Relaxed structures: Fm-3m Ag(111) on P42/mmc PtS(101)

10 cells of Ag(111) on 3 of PtS(101), with [2-31] along [1-1-1]; the film is strained by +2.9% and −1.2% in the plane and −0.5% along its normal. The learned potential PET-MAD placed the film on the substrate, for up to three pairs of terminations. DFT then relaxed up to 6 Å on each side of the interface, with the rest of the substrate held and the rest of the film rigid, and the same atoms of each slab alone.

The interface (Ag50Pt48S48), relaxed in r2SCAN+rVV10:
146
Lattice="3.4764 7.0396 0 -6.9529 7.0396 0 0 0 48" pbc="T T F"
S 0 3.448 7.108
S -3.477 10.487 7.108
S 0 10.487 7.108
Pt -1.739 2.14 7.9
Pt -3.474 5.553 7.916
Pt 0.003 5.553 7.916
Pt -5.215 9.18 7.9
Pt -1.739 9.18 7.9
Pt -3.474 12.593 7.916
S 0.001 0.762 8.564
S -3.476 7.801 8.564
S 0.001 7.801 8.564
S -3.475 5.122 10.119
S 0.002 5.122 10.119
S -3.475 12.161 10.119
Pt 0 0.27 10.838
Pt -1.736 3.781 10.834
Pt 1.74 3.781 10.834
Pt -3.476 7.31 10.838
Pt 0 7.31 10.838
Pt -1.736 10.821 10.834
S 0.002 2.452 11.595
S -3.475 9.491 11.595
S 0.002 9.491 11.595
S -3.476 6.826 13.101
S 0 6.826 13.101
S -3.476 13.865 13.101
Pt 0 1.975 13.856
Pt -5.215 5.495 13.856
Pt -1.738 5.495 13.856
Pt 1.738 5.495 13.856
Pt -3.476 9.015 13.856
Pt 0 9.015 13.856
S -3.476 4.164 14.612
S 0 4.164 14.612
S -3.476 11.204 14.612
S 0 1.503 16.123
S -3.476 8.543 16.123
S 0 8.543 16.123
Pt -3.476 3.692 16.879
Pt 0 3.692 16.879
Pt -5.215 7.212 16.879
Pt -1.738 7.212 16.879
Pt 1.738 7.212 16.879
Pt -3.476 10.732 16.879
S -3.476 5.881 17.635
S 0 5.881 17.635
S -3.476 12.921 17.635
S 0 3.22 19.146
S -3.476 10.259 19.146
S 0 10.259 19.146
Pt -1.738 1.889 19.902
Pt -3.476 5.409 19.902
Pt 0 5.409 19.902
Pt -5.215 8.929 19.902
Pt -1.738 8.929 19.902
Pt -3.476 12.448 19.902
S 0 0.558 20.658
S -3.476 7.598 20.658
S 0 7.598 20.658
S -3.476 4.937 22.169
S 0 4.937 22.169
S -3.476 11.976 22.169
Pt 0 0.086 22.925
Pt -1.738 3.606 22.925
Pt 1.738 3.606 22.925
Pt -3.476 7.126 22.925
Pt 0 7.126 22.925
Pt -1.738 10.646 22.925
S 0 2.275 23.681
S -3.476 9.315 23.681
S 0 9.315 23.681
S -3.47 6.646 25.186
S 0.014 6.638 25.189
S -3.47 13.687 25.195
Pt -3.477 8.842 25.95
Pt 0.016 8.835 25.939
Pt 0.016 1.803 25.961
Pt -5.207 5.309 25.955
Pt -1.728 5.31 25.955
Pt 1.749 5.318 25.991
S -3.465 3.974 26.694
S 0.005 3.978 26.746
S -3.461 11.018 26.743
S 0.009 1.287 28.204
S -3.455 8.326 28.183
S 0.04 8.321 28.173
Pt -1.713 6.942 28.78
Pt 1.768 6.904 28.773
Pt -5.197 6.957 28.845
Pt 0.044 10.47 28.99
Pt -0.056 3.415 29.065
Pt -3.377 10.437 29.051
S -3.444 5.62 29.527
S 0.012 5.633 29.567
S -3.455 12.636 29.625
Ag -2.086 2.601 31.301
Ag 0.695 1.934 31.402
Ag -3.482 8.289 31.423
Ag -1.432 10.267 31.376
Ag -0.73 7.529 31.549
Ag 2.055 6.901 31.649
Ag -5.559 6.215 31.739
Ag -4.204 10.981 31.664
Ag -0.034 4.601 31.792
Ag -2.817 5.353 31.848
Ag -0.156 9.135 33.802
Ag -0.862 1.41 33.867
Ag 0.49 6.326 33.927
Ag -2.265 7.043 33.932
Ag -5.029 7.75 33.913
Ag -2.934 9.801 33.879
Ag -3.718 12.637 33.939
Ag 1.213 3.463 33.969
Ag -1.618 4.16 34.006
Ag -4.449 4.858 33.978
Ag -0.38 2.957 36.245
Ag -3.161 3.661 36.245
Ag 1.706 5.069 36.245
Ag -1.075 5.773 36.245
Ag -3.856 6.477 36.245
Ag -6.637 7.181 36.245
Ag 1.011 7.885 36.245
Ag -1.77 8.588 36.245
Ag -4.551 9.292 36.245
Ag -2.466 11.404 36.245
Ag 0.805 1.739 38.568
Ag -1.977 2.443 38.568
Ag 0.109 4.555 38.568
Ag -2.672 5.259 38.568
Ag -5.453 5.963 38.568
Ag 2.195 6.667 38.568
Ag -0.586 7.371 38.568
Ag -3.367 8.075 38.568
Ag -1.281 10.187 38.568
Ag -4.062 10.891 38.568
Ag -0.799 1.231 40.908
Ag 1.287 3.343 40.908
Ag -1.494 4.047 40.908
Ag -4.275 4.751 40.908
Ag 0.592 6.159 40.908
Ag -2.189 6.862 40.908
Ag -4.971 7.566 40.908
Ag -0.104 8.974 40.908
Ag -2.885 9.678 40.908
Ag -3.58 12.494 40.908

The strained slab of Fm-3m Ag(111) alone (Ag50), relaxed in r2SCAN+rVV10:
50
Lattice="3.4764 7.0396 0 -6.9529 7.0396 0 0 0 22.4" pbc="T T F"
Ag 0.705 1.888 6.536
Ag -2.077 2.592 6.537
Ag 0.011 4.705 6.533
Ag -2.77 5.409 6.537
Ag -5.55 6.112 6.534
Ag 2.1 6.817 6.535
Ag -0.684 7.52 6.535
Ag -3.464 8.227 6.535
Ag -1.382 10.338 6.534
Ag -4.163 11.041 6.537
Ag -0.892 1.377 8.877
Ag 1.194 3.487 8.878
Ag -1.586 4.192 8.876
Ag -4.368 4.896 8.878
Ag 0.503 6.303 8.873
Ag -2.28 7.008 8.877
Ag -5.063 7.71 8.876
Ag -0.198 9.122 8.876
Ag -2.977 9.822 8.877
Ag -3.671 12.639 8.877
Ag -0.396 2.969 11.204
Ag -3.178 3.673 11.204
Ag 1.689 5.081 11.204
Ag -1.092 5.785 11.204
Ag -3.873 6.489 11.204
Ag -6.654 7.192 11.204
Ag 0.994 7.896 11.204
Ag -1.787 8.6 11.204
Ag -4.568 9.304 11.204
Ag -2.482 11.416 11.204
Ag 0.788 1.751 13.527
Ag -1.994 2.455 13.527
Ag 0.092 4.567 13.527
Ag -2.689 5.271 13.527
Ag -5.47 5.975 13.527
Ag 2.178 6.679 13.527
Ag -0.603 7.383 13.527
Ag -3.384 8.087 13.527
Ag -1.298 10.199 13.527
Ag -4.079 10.903 13.527
Ag -0.816 1.243 15.867
Ag 1.27 3.355 15.867
Ag -1.511 4.059 15.867
Ag -4.292 4.763 15.867
Ag 0.575 6.17 15.867
Ag -2.206 6.874 15.867
Ag -4.987 7.578 15.867
Ag -0.12 8.986 15.867
Ag -2.902 9.69 15.867
Ag -3.597 12.506 15.867
